Relaxed structures from a DFT study of EtCp adsorbed on Al/Ir-terminated IrAl(110)

They can include metastable forms and reference structures, such as a clean host or a free molecule. Learned potentials proposed many of the starting structures, and made any amorphous part.

A slab (Al32C7H9Ir32), relaxed in rev-vdW-DF2 with the first 32 atoms held:
80
Lattice="10.4141 0 0 -3.4714 9.8185 0 0 0 25" pbc="T T F"
Ir 0.868 1.227 6
Al 3.471 1.227 6
Ir 6.075 1.227 6
Al 8.678 1.227 6
Al 0 3.682 6
Ir 2.603 3.682 6
Al 5.207 3.682 6
Ir 7.81 3.682 6
Ir -0.868 6.136 6
Al 1.736 6.136 6
Ir 4.339 6.136 6
Al 6.943 6.136 6
Al -1.736 8.591 6
Ir 0.868 8.591 6
Al 3.471 8.591 6
Ir 6.075 8.591 6
Al 0 0 8.126
Ir 2.603 0 8.126
Al 5.207 0 8.126
Ir 7.81 0 8.126
Ir -0.868 2.455 8.126
Al 1.736 2.455 8.126
Ir 4.339 2.455 8.126
Al 6.943 2.455 8.126
Al -1.736 4.909 8.126
Ir 0.868 4.909 8.126
Al 3.471 4.909 8.126
Ir 6.075 4.909 8.126
Ir -2.603 7.364 8.126
Al 0 7.364 8.126
Ir 2.603 7.364 8.126
Al 5.207 7.364 8.126
Ir 0.858 1.232 10.189
Al 3.479 1.234 10.241
Ir 6.083 1.225 10.192
Ir 2.571 3.697 10.208
Ir 7.814 3.675 10.19
Ir 4.314 6.161 10.21
Ir 0.9 8.563 10.246
Ir 6.073 8.593 10.196
Al 8.677 1.226 10.257
Al -0.006 3.667 10.301
Al 5.209 3.679 10.267
Ir -0.833 6.117 10.254
Al 1.734 6.136 10.315
Al 6.942 6.129 10.254
Al -1.73 8.591 10.272
Al 3.482 8.6 10.304
Ir 2.609 0.067 12.244
Ir 7.838 0.046 12.292
Ir 4.331 2.443 12.269
Ir 9.508 2.413 12.291
Ir 6.08 4.911 12.27
Ir 7.757 7.363 12.265
Al 5.235 0.028 12.443
Ir 0.909 4.907 12.422
Al 3.538 4.856 12.4
Al 8.656 4.867 12.422
Ir 2.608 7.317 12.424
Al 0.017 0.007 12.505
Al 1.714 2.45 12.48
Al 5.199 7.382 12.469
Al -0.101 7.453 12.545
Al 6.915 2.467 12.569
C 1.754 5.188 14.464
C 0.376 5.622 14.481
C 2.613 6.418 14.464
C 1.728 7.561 14.473
C 0.296 7.117 14.559
H -2.491 7.554 14.685
H -0.402 5.004 14.935
H 2.026 8.504 14.939
H 2.095 4.275 14.957
H 3.583 6.415 14.968
H -0.484 8.851 15.535
C -0.548 7.755 15.649
C -2.01 7.33 15.667
H -2.136 6.25 15.841
H -2.574 7.868 16.443
H -0.098 7.516 16.636

A slab (Al32C7H9Ir32), relaxed in rev-vdW-DF2 with the first 32 atoms held:
80
Lattice="10.4141 0 0 -3.4714 9.8185 0 0 0 25" pbc="T T F"
Ir 0.868 1.227 6
Al 3.471 1.227 6
Ir 6.075 1.227 6
Al 8.678 1.227 6
Al 0 3.682 6
Ir 2.603 3.682 6
Al 5.207 3.682 6
Ir 7.81 3.682 6
Ir -0.868 6.136 6
Al 1.736 6.136 6
Ir 4.339 6.136 6
Al 6.943 6.136 6
Al -1.736 8.591 6
Ir 0.868 8.591 6
Al 3.471 8.591 6
Ir 6.075 8.591 6
Al 0 0 8.126
Ir 2.603 0 8.126
Al 5.207 0 8.126
Ir 7.81 0 8.126
Ir -0.868 2.455 8.126
Al 1.736 2.455 8.126
Ir 4.339 2.455 8.126
Al 6.943 2.455 8.126
Al -1.736 4.909 8.126
Ir 0.868 4.909 8.126
Al 3.471 4.909 8.126
Ir 6.075 4.909 8.126
Ir -2.603 7.364 8.126
Al 0 7.364 8.126
Ir 2.603 7.364 8.126
Al 5.207 7.364 8.126
Ir 0.834 1.248 10.229
Ir 6.08 1.225 10.196
Ir 2.574 3.701 10.212
Ir 7.843 3.653 10.221
Ir -0.838 6.124 10.199
Ir 4.335 6.141 10.196
Ir 0.869 8.592 10.195
Ir 6.069 8.591 10.194
Al 3.47 1.233 10.276
Al 8.67 1.219 10.313
Al 0 3.677 10.314
Al 5.204 3.683 10.253
Al 6.941 6.135 10.274
Al 1.747 6.155 10.299
Al -1.739 8.587 10.253
Al 3.469 8.592 10.261
Ir 4.356 2.48 12.267
Ir 6.055 4.885 12.27
Ir -2.599 7.379 12.268
Ir 2.623 7.407 12.293
Ir -0.888 9.8 12.263
Ir 4.303 9.777 12.293
Ir 0.837 4.898 12.386
Al 8.61 4.954 12.398
Al 6.907 9.794 12.442
Al 5.177 0.021 12.529
Al 1.815 2.448 12.513
Al 6.933 2.428 12.491
Ir -0.842 2.485 12.464
Al 3.467 4.941 12.478
Al 5.224 7.341 12.546
Al 0.013 7.373 12.491
C -0.705 3.556 14.458
C 0.541 4.387 14.513
H 1.939 0.25 14.675
C -0.34 2.184 14.701
H 8.755 3.973 14.798
C 1.581 3.443 14.965
H 9.371 1.436 15.071
C 1.084 2.163 15.088
H 0.478 5.339 15.052
H 2.603 3.745 15.198
H 3.85 1.679 15.429
C 1.808 0.943 15.549
H 1.157 0.384 16.245
C 3.177 1.208 16.164
H 3.645 0.266 16.484
H 3.104 1.872 17.038

A slab (Al32C7H9Ir32), relaxed in rev-vdW-DF2 with the first 32 atoms held:
80
Lattice="10.4141 0 0 -3.4714 9.8185 0 0 0 25" pbc="T T F"
Ir 0.868 1.227 6
Al 3.471 1.227 6
Ir 6.075 1.227 6
Al 8.678 1.227 6
Al 0 3.682 6
Ir 2.603 3.682 6
Al 5.207 3.682 6
Ir 7.81 3.682 6
Ir -0.868 6.136 6
Al 1.736 6.136 6
Ir 4.339 6.136 6
Al 6.943 6.136 6
Al -1.736 8.591 6
Ir 0.868 8.591 6
Al 3.471 8.591 6
Ir 6.075 8.591 6
Al 0 0 8.126
Ir 2.603 0 8.126
Al 5.207 0 8.126
Ir 7.81 0 8.126
Ir -0.868 2.455 8.126
Al 1.736 2.455 8.126
Ir 4.339 2.455 8.126
Al 6.943 2.455 8.126
Al -1.736 4.909 8.126
Ir 0.868 4.909 8.126
Al 3.471 4.909 8.126
Ir 6.075 4.909 8.126
Ir -2.603 7.364 8.126
Al 0 7.364 8.126
Ir 2.603 7.364 8.126
Al 5.207 7.364 8.126
Ir 0.902 1.208 10.215
Ir 6.072 1.232 10.196
Al -0.005 3.684 10.248
Ir 2.606 3.679 10.194
Ir 7.803 3.686 10.195
Ir 4.34 6.134 10.195
Ir -0.895 6.16 10.212
Ir 0.834 8.616 10.23
Ir 6.097 8.566 10.204
Al 3.476 1.239 10.308
Al 8.676 1.229 10.276
Al 5.205 3.683 10.261
Al 1.732 6.143 10.276
Al 6.931 6.123 10.304
Al -1.734 8.589 10.313
Al 3.471 8.594 10.255
Ir -0.857 2.486 12.267
Ir 4.364 2.499 12.289
Ir 0.848 4.891 12.256
Ir 6.039 4.875 12.293
Ir 2.617 7.393 12.266
Ir 4.324 9.802 12.274
Al 10.344 0.056 12.397
Ir -2.596 7.396 12.401
Ir -0.904 9.791 12.44
Al 5.215 0.03 12.457
Al 6.967 2.444 12.542
Al 1.752 2.476 12.478
Al 3.443 4.934 12.518
Al 8.647 4.913 12.463
Al 5.204 7.346 12.502
Al 0.055 7.309 12.555
C -1.848 9.329 14.443
C -2.26 7.891 14.545
C -0.418 9.396 14.628
H 0.952 0.299 14.797
H -1.597 5.109 14.917
H 3.561 0.469 15
C -1.055 7.185 15.043
C 0.025 8.046 15.012
H 0.932 5.158 15.146
H 7.218 7.68 15.074
H 1.042 7.803 15.317
C -1.089 5.805 15.616
C 0.262 5.227 16.02
H 0.141 4.212 16.424
H -1.769 5.842 16.489
H 0.752 5.846 16.786

A slab (Al32C7H9Ir32), relaxed in rev-vdW-DF2 with the first 32 atoms held:
80
Lattice="10.4141 0 0 -3.4714 9.8185 0 0 0 25" pbc="T T F"
Ir 0.868 1.227 6
Al 3.471 1.227 6
Ir 6.075 1.227 6
Al 8.678 1.227 6
Al 0 3.682 6
Ir 2.603 3.682 6
Al 5.207 3.682 6
Ir 7.81 3.682 6
Ir -0.868 6.136 6
Al 1.736 6.136 6
Ir 4.339 6.136 6
Al 6.943 6.136 6
Al -1.736 8.591 6
Ir 0.868 8.591 6
Al 3.471 8.591 6
Ir 6.075 8.591 6
Al 0 0 8.126
Ir 2.603 0 8.126
Al 5.207 0 8.126
Ir 7.81 0 8.126
Ir -0.868 2.455 8.126
Al 1.736 2.455 8.126
Ir 4.339 2.455 8.126
Al 6.943 2.455 8.126
Al -1.736 4.909 8.126
Ir 0.868 4.909 8.126
Al 3.471 4.909 8.126
Ir 6.075 4.909 8.126
Ir -2.603 7.364 8.126
Al 0 7.364 8.126
Ir 2.603 7.364 8.126
Al 5.207 7.364 8.126
Ir 0.873 1.226 10.196
Ir 6.072 1.227 10.195
Ir 2.61 3.676 10.195
Ir 7.78 3.694 10.204
Al 1.739 6.133 10.248
Ir 4.37 6.118 10.212
Ir -0.897 6.162 10.214
Ir 0.864 8.592 10.194
Ir 6.11 8.567 10.23
Al 3.473 1.226 10.261
Al 8.681 1.228 10.255
Al 0.003 3.68 10.276
Al 5.198 3.666 10.303
Al 6.94 6.137 10.313
Al -1.726 8.599 10.307
Al 3.478 8.59 10.276
Ir 2.637 0.037 12.289
Ir 7.834 0.022 12.266
Ir 4.319 2.409 12.293
Ir 9.537 2.434 12.274
Ir 0.894 4.93 12.267
Ir 2.593 7.338 12.256
Al -1.659 4.861 12.397
Ir 6.103 4.927 12.4
Ir 7.797 7.32 12.44
Al 0.026 0.017 12.458
Al 6.927 2.446 12.502
Al 1.717 2.474 12.542
Al 3.486 4.881 12.463
Al 0.015 7.386 12.478
Al 1.768 9.8 12.518
Al 5.137 7.398 12.555
C 7.676 6.274 14.443
C 6.457 5.407 14.544
C 7.264 7.644 14.629
H -1.77 5.902 14.796
H 3.612 5.107 14.915
C 5.391 6.308 15.043
C 5.843 7.613 15.013
H -2.479 8.42 15.001
H 6.57 4.453 15.072
H 2.819 7.508 15.149
H 5.276 8.49 15.319
C 4.101 5.816 15.616
C 3.107 6.898 16.022
H 2.191 6.446 16.427
H 4.361 5.185 16.488
H 3.529 7.566 16.788

A slab (Al32C7H9Ir32), relaxed in rev-vdW-DF2 with the first 32 atoms held:
80
Lattice="10.4141 0 0 -3.4714 9.8185 0 0 0 25" pbc="T T F"
Ir 0.868 1.227 6
Al 3.471 1.227 6
Ir 6.075 1.227 6
Al 8.678 1.227 6
Al 0 3.682 6
Ir 2.603 3.682 6
Al 5.207 3.682 6
Ir 7.81 3.682 6
Ir -0.868 6.136 6
Al 1.736 6.136 6
Ir 4.339 6.136 6
Al 6.943 6.136 6
Al -1.736 8.591 6
Ir 0.868 8.591 6
Al 3.471 8.591 6
Ir 6.075 8.591 6
Al 0 0 8.126
Ir 2.603 0 8.126
Al 5.207 0 8.126
Ir 7.81 0 8.126
Ir -0.868 2.455 8.126
Al 1.736 2.455 8.126
Ir 4.339 2.455 8.126
Al 6.943 2.455 8.126
Al -1.736 4.909 8.126
Ir 0.868 4.909 8.126
Al 3.471 4.909 8.126
Ir 6.075 4.909 8.126
Ir -2.603 7.364 8.126
Al 0 7.364 8.126
Ir 2.603 7.364 8.126
Al 5.207 7.364 8.126
Ir 0.87 1.227 10.197
Ir 6.102 1.207 10.21
Ir 2.601 3.686 10.195
Ir 7.817 3.68 10.196
Ir -0.866 6.13 10.193
Ir 4.302 6.158 10.219
Ir 0.898 8.566 10.23
Ir 6.052 8.615 10.2
Al 3.477 1.228 10.277
Al 8.691 1.244 10.301
Al 0.001 3.679 10.261
Al 5.21 3.68 10.252
Al 1.731 6.124 10.311
Al 6.942 6.134 10.274
Al -1.739 8.587 10.255
Al 3.468 8.59 10.314
Ir -0.833 2.487 12.294
Ir 4.361 2.481 12.265
Ir 0.841 4.859 12.291
Ir 6.06 4.882 12.269
Ir -2.592 7.372 12.271
Ir -0.879 9.795 12.27
Al -0.013 7.317 12.436
Al 5.272 7.313 12.399
Ir 4.335 9.786 12.389
Al 0.001 0.014 12.495
Al 5.177 0.073 12.501
Al 1.767 2.435 12.53
Al 6.976 2.462 12.48
Al 3.451 4.888 12.489
Al 8.651 4.917 12.548
Ir 2.624 7.39 12.46
C 3.61 7.894 14.453
C 3.923 9.355 14.519
H -0.374 9.474 14.573
C 2.201 7.718 14.695
H 4.352 7.157 14.78
C 6.127 0.15 14.965
H 1.776 6.781 15.058
C 1.652 9.029 15.085
H 4.829 9.646 15.062
H 6.018 1.209 15.205
C 0.241 9.278 15.5
H -0.499 7.226 15.635
H 3.661 0.403 16.067
C -0.419 8.13 16.26
H -1.44 8.407 16.559
H 0.147 7.868 17.167
